Relaxed structures: R-3m RbDyS2(11-20) on R-3m GeSb2Te4(0001)

3 cells of RbDyS2(11-20) on 10 of GeSb2Te4(0001), with [2-201] along [1-210]; the film is strained by +3.1% and −4.6% in the plane and +1.5% along its normal. The learned potential PET-MAD placed the film on the substrate, for up to three pairs of terminations. DFT then relaxed up to 6 Å on each side of the interface, with the rest of the substrate held and the rest of the film rigid, and the same atoms of each slab alone.

The interface (27 Dy, 20 Ge, 27 Rb, 54 S, 40 Sb and 80 Te atoms), relaxed in r2SCAN+rVV10:
248
Lattice="-8.5197 0 0 -2.1299 -18.4456 0 0 0 57.6" pbc="T T F"
Te -6.388 -15.986 6.613
Te -2.128 -15.986 6.613
Te -8.518 -12.297 6.613
Te -4.258 -12.297 6.613
Te -6.388 -8.607 6.613
Te -2.128 -8.607 6.613
Te -8.518 -4.918 6.613
Te -4.258 -4.918 6.613
Te -6.388 -1.229 6.613
Te -2.128 -1.229 6.613
Sb -8.514 -17.214 8.312
Sb -4.254 -17.214 8.312
Sb -6.384 -13.525 8.312
Sb -2.124 -13.525 8.312
Sb -8.514 -9.836 8.312
Sb -4.254 -9.836 8.312
Sb -6.384 -6.146 8.312
Sb -2.124 -6.146 8.312
Sb -8.514 -2.457 8.312
Sb -4.254 -2.457 8.312
Te -10.648 -18.443 10.322
Te -6.388 -18.443 10.322
Te -8.518 -14.754 10.322
Te -4.258 -14.754 10.322
Te -6.388 -11.065 10.322
Te -2.129 -11.065 10.322
Te -8.518 -7.376 10.322
Te -4.258 -7.376 10.322
Te -6.388 -3.687 10.322
Te -2.129 -3.687 10.322
Ge -6.39 -15.986 11.979
Ge -2.13 -15.986 11.979
Ge -8.52 -12.297 11.979
Ge -4.26 -12.297 11.979
Ge -6.39 -8.608 11.979
Ge -2.13 -8.608 11.979
Ge -8.52 -4.919 11.979
Ge -4.26 -4.919 11.979
Ge -6.39 -1.23 11.979
Ge -2.13 -1.23 11.979
Te -8.52 -17.216 13.668
Te -4.26 -17.216 13.668
Te -6.39 -13.527 13.668
Te -2.13 -13.527 13.668
Te -8.52 -9.838 13.668
Te -4.26 -9.838 13.668
Te -6.39 -6.149 13.668
Te -2.13 -6.149 13.668
Te -8.52 -2.459 13.668
Te -4.26 -2.459 13.668
Sb -8.52 -14.757 15.676
Sb -4.26 -14.757 15.676
Sb -6.39 -11.067 15.676
Sb -2.13 -11.067 15.676
Sb -8.52 -7.378 15.676
Sb -4.26 -7.378 15.676
Sb -6.39 -3.689 15.676
Sb -2.13 -3.689 15.676
Sb -4.26 0 15.676
Sb 0 0 15.676
Te -6.39 -15.986 17.376
Te -2.13 -15.986 17.376
Te -8.52 -12.297 17.376
Te -4.26 -12.297 17.376
Te -6.39 -8.608 17.376
Te -2.13 -8.608 17.376
Te -8.52 -4.919 17.376
Te -4.26 -4.919 17.376
Te -6.39 -1.23 17.376
Te -2.13 -1.23 17.376
Te -8.52 -17.216 20.332
Te -4.26 -17.216 20.332
Te -6.39 -13.527 20.332
Te -2.13 -13.527 20.332
Te -8.52 -9.838 20.332
Te -4.26 -9.838 20.332
Te -6.39 -6.149 20.332
Te -2.13 -6.149 20.332
Te -8.52 -2.459 20.332
Te -4.26 -2.459 20.332
Sb -8.52 -14.757 22.032
Sb -4.26 -14.757 22.032
Sb -6.39 -11.067 22.032
Sb -2.13 -11.067 22.032
Sb -8.52 -7.378 22.032
Sb -4.26 -7.378 22.032
Sb -6.39 -3.689 22.032
Sb -2.13 -3.689 22.032
Sb -4.26 0 22.032
Sb 0 0 22.032
Te -6.39 -15.986 24.04
Te -2.13 -15.986 24.04
Te -8.52 -12.297 24.04
Te -4.26 -12.297 24.04
Te -6.39 -8.608 24.04
Te -2.13 -8.608 24.04
Te -8.52 -4.919 24.04
Te -4.26 -4.919 24.04
Te -6.39 -1.23 24.04
Te -2.13 -1.23 24.04
Ge -8.52 -17.216 25.729
Ge -4.26 -17.216 25.729
Ge -6.39 -13.527 25.729
Ge -2.13 -13.527 25.729
Ge -8.52 -9.838 25.729
Ge -4.26 -9.838 25.729
Ge -6.39 -6.149 25.729
Ge -2.13 -6.149 25.729
Ge -8.52 -2.459 25.729
Ge -4.26 -2.459 25.729
Te -6.387 -18.444 27.411
Te -8.518 -14.785 27.41
Te -4.262 -14.752 27.385
Te -2.151 -11.085 27.395
Te -8.504 -7.376 27.411
Te -6.404 -3.721 27.38
Te -2.15 -3.681 27.4
Te -8.503 -0.013 27.398
Te -6.417 -11.028 27.455
Te -4.265 -7.417 27.486
Sb -6.376 -15.949 29.348
Sb -2.078 -8.629 29.339
Sb -6.369 -1.287 29.316
Sb -2.156 -15.923 29.368
Sb -4.219 -12.346 29.431
Sb -6.346 -8.648 29.371
Sb -8.481 -4.879 29.462
Sb -4.277 -4.836 29.493
Sb -2.138 -1.296 29.491
Sb -8.534 -12.323 29.578
Te -8.511 -17.262 30.908
Te -4.183 -9.832 31.024
Te -4.256 -17.225 31.141
Te -2.163 -6.204 31.059
Te -8.504 -2.444 31.144
Te -6.414 -13.552 31.175
Te -2.171 -13.564 31.23
Te -6.414 -6.046 31.242
Te -4.235 -2.436 31.225
Te -8.526 -9.942 31.253
Rb -5.401 -11.002 34.032
Rb -1.61 -4.403 34.012
Rb -8.775 -16.664 34.198
S -4.525 -14.336 34.17
S -9.37 -13.33 34.236
S -1.026 -8.081 34.224
S -6.02 -2.098 34.174
S -2.362 -1.123 34.194
S -5.84 -7.36 34.275
Dy -4.509 -16.955 34.504
Dy -9.51 -10.688 34.496
Dy -5.926 -4.722 34.493
Dy -2.738 -13.831 36.139
Dy -4.196 -1.58 36.113
Rb -6.966 -13.831 36.22
Dy -7.717 -7.707 36.15
Rb -3.435 -7.701 36.217
Rb -8.42 -1.55 36.173
S -6.396 -17.204 36.285
S -2.651 -16.657 36.301
S -2.882 -11.045 36.259
S -7.651 -10.505 36.299
S -7.803 -4.911 36.275
S -4.054 -4.376 36.268
Rb -8.783 -16.943 38.342
S -4.541 -14.151 38.294
S -9.464 -13.561 38.291
Rb -5.238 -10.752 38.327
S -1.003 -8.01 38.316
S -5.914 -7.407 38.315
Rb -1.678 -4.636 38.32
S -5.974 -1.86 38.291
S -2.375 -1.267 38.286
Dy -4.526 -16.942 38.357
Dy -9.506 -10.776 38.355
Dy -5.94 -4.64 38.351
S -6.342 -17.219 40.349
S -2.707 -16.645 40.348
Rb -7.01 -13.854 40.348
Dy -2.751 -13.861 40.347
S -2.792 -11.071 40.349
S -7.677 -10.497 40.348
Dy -7.721 -7.713 40.347
Rb -3.46 -7.705 40.348
S -7.761 -4.922 40.349
S -4.127 -4.348 40.348
Rb -8.43 -1.557 40.348
Dy -4.171 -1.564 40.347
Rb -8.785 -16.928 42.398
Dy -4.526 -16.935 42.398
S -4.567 -14.145 42.399
S -9.452 -13.571 42.399
Dy -9.495 -10.787 42.398
Rb -5.235 -10.78 42.398
S -1.017 -7.997 42.399
S -5.902 -7.423 42.399
Dy -5.946 -4.638 42.398
Rb -1.685 -4.631 42.398
S -5.987 -1.848 42.399
S -2.352 -1.274 42.399
S -2.707 -16.645 44.449
Rb -7.01 -13.854 44.449
Dy -2.751 -13.861 44.449
S -7.677 -10.497 44.449
Dy -7.721 -7.713 44.449
Rb -3.46 -7.705 44.449
S -4.127 -4.348 44.449
Rb -8.43 -1.557 44.449
Dy -4.171 -1.564 44.449
S -6.342 -17.219 44.45
S -2.792 -11.071 44.45
S -7.761 -4.922 44.45
Dy -4.525 -16.935 46.442
Dy -9.495 -10.786 46.442
Dy -5.945 -4.638 46.442
Rb -8.785 -16.926 46.451
S -4.551 -14.167 46.523
S -9.468 -13.554 46.522
Rb -5.235 -10.778 46.451
S -1.002 -8.018 46.523
S -5.918 -7.405 46.522
Rb -1.685 -4.629 46.451
S -5.971 -1.87 46.523
S -2.368 -1.257 46.522
S -6.46 -17.213 48.515
S -2.594 -16.658 48.512
S -2.91 -11.065 48.515
S -7.564 -10.509 48.512
S -7.879 -4.916 48.515
S -4.014 -4.361 48.512
Rb -7.009 -13.857 48.649
Rb -3.459 -7.708 48.649
Rb -8.428 -1.56 48.649
Dy -2.75 -13.862 48.711
Dy -7.72 -7.714 48.711
Dy -4.17 -1.565 48.711
Dy -4.528 -16.938 50.213
Dy -9.497 -10.789 50.213
Dy -5.947 -4.64 50.213
S -4.578 -14.371 50.668
S -9.438 -13.356 50.666
S -1.028 -8.223 50.668
S -5.888 -7.207 50.666
S -5.998 -2.074 50.668
S -2.338 -1.059 50.666
Rb -8.786 -16.924 50.959
Rb -5.237 -10.776 50.959
Rb -1.687 -4.627 50.959

The strained slab of R-3m RbDyS2(11-20) alone (27 Dy, 27 Rb and 54 S atoms), relaxed in r2SCAN+rVV10:
108
Lattice="-8.5197 0 0 -2.1299 -18.4456 0 0 0 30.24" pbc="T T F"
Rb -8.791 -16.941 6.561
Rb -5.239 -10.762 6.561
Rb -1.689 -4.647 6.561
S -4.576 -14.366 6.874
S -9.445 -13.351 6.876
S -1.028 -8.215 6.875
S -5.895 -7.204 6.877
S -5.995 -2.068 6.874
S -2.343 -1.056 6.877
Dy -4.528 -16.933 7.331
Dy -9.498 -10.784 7.331
Dy -5.947 -4.636 7.332
Dy -2.752 -13.859 8.816
Dy -7.723 -7.71 8.82
Dy -4.169 -1.562 8.818
Rb -7.01 -13.854 8.882
Rb -3.461 -7.706 8.888
Rb -8.427 -1.554 8.885
S -6.448 -17.207 9.021
S -2.607 -16.659 9.022
S -2.899 -11.057 9.022
S -7.577 -10.51 9.022
S -7.868 -4.908 9.021
S -4.027 -4.363 9.023
S -4.549 -14.162 11.007
S -9.475 -13.555 11.006
S -0.999 -8.012 11.007
S -5.926 -7.407 11.007
S -5.968 -1.864 11.007
S -2.375 -1.258 11.007
Rb -8.786 -16.929 11.075
Dy -4.528 -16.932 11.093
Dy -9.498 -10.784 11.093
Rb -5.238 -10.787 11.075
Dy -5.948 -4.635 11.093
Rb -1.686 -4.63 11.076
S -6.344 -17.218 13.072
S -2.71 -16.644 13.072
Rb -7.012 -13.853 13.072
Dy -2.753 -13.86 13.071
S -2.794 -11.07 13.072
S -7.679 -10.496 13.072
Dy -7.723 -7.712 13.071
Rb -3.462 -7.704 13.072
S -7.764 -4.921 13.072
S -4.13 -4.347 13.072
Rb -8.432 -1.556 13.072
Dy -4.173 -1.563 13.071
Rb -8.787 -16.927 15.122
Dy -4.528 -16.934 15.122
S -4.569 -14.144 15.123
S -9.454 -13.57 15.123
Dy -9.498 -10.786 15.122
Rb -5.237 -10.779 15.122
S -1.019 -7.996 15.123
S -5.904 -7.422 15.123
Dy -5.948 -4.637 15.122
Rb -1.688 -4.63 15.122
S -5.989 -1.847 15.123
S -2.355 -1.273 15.123
S -6.344 -17.218 17.174
S -2.71 -16.644 17.173
Rb -7.012 -13.853 17.173
Dy -2.753 -13.86 17.173
S -2.794 -11.07 17.174
S -7.679 -10.496 17.173
Dy -7.723 -7.712 17.173
Rb -3.462 -7.704 17.173
S -7.764 -4.921 17.174
S -4.13 -4.347 17.173
Rb -8.432 -1.556 17.173
Dy -4.173 -1.563 17.173
Rb -8.787 -16.925 19.175
Dy -4.527 -16.934 19.166
S -4.553 -14.166 19.247
S -9.47 -13.553 19.246
Dy -9.497 -10.785 19.166
Rb -5.237 -10.777 19.175
S -1.004 -8.017 19.247
S -5.92 -7.404 19.246
Dy -5.947 -4.637 19.166
Rb -1.687 -4.629 19.175
S -5.973 -1.869 19.247
S -2.37 -1.256 19.246
S -6.462 -17.212 21.239
S -2.596 -16.657 21.236
S -2.912 -11.064 21.239
S -7.566 -10.508 21.236
S -7.882 -4.915 21.239
S -4.016 -4.36 21.236
Rb -7.011 -13.856 21.373
Dy -2.752 -13.861 21.435
Dy -7.722 -7.713 21.435
Rb -3.461 -7.708 21.373
Rb -8.431 -1.559 21.373
Dy -4.172 -1.564 21.435
Dy -4.53 -16.937 22.937
Dy -9.5 -10.788 22.937
Dy -5.95 -4.639 22.937
S -4.58 -14.37 23.392
S -9.44 -13.355 23.39
S -1.03 -8.222 23.392
S -5.89 -7.207 23.39
S -6 -2.073 23.392
S -2.34 -1.058 23.39
Rb -8.789 -16.924 23.683
Rb -5.239 -10.775 23.683
Rb -1.689 -4.626 23.683
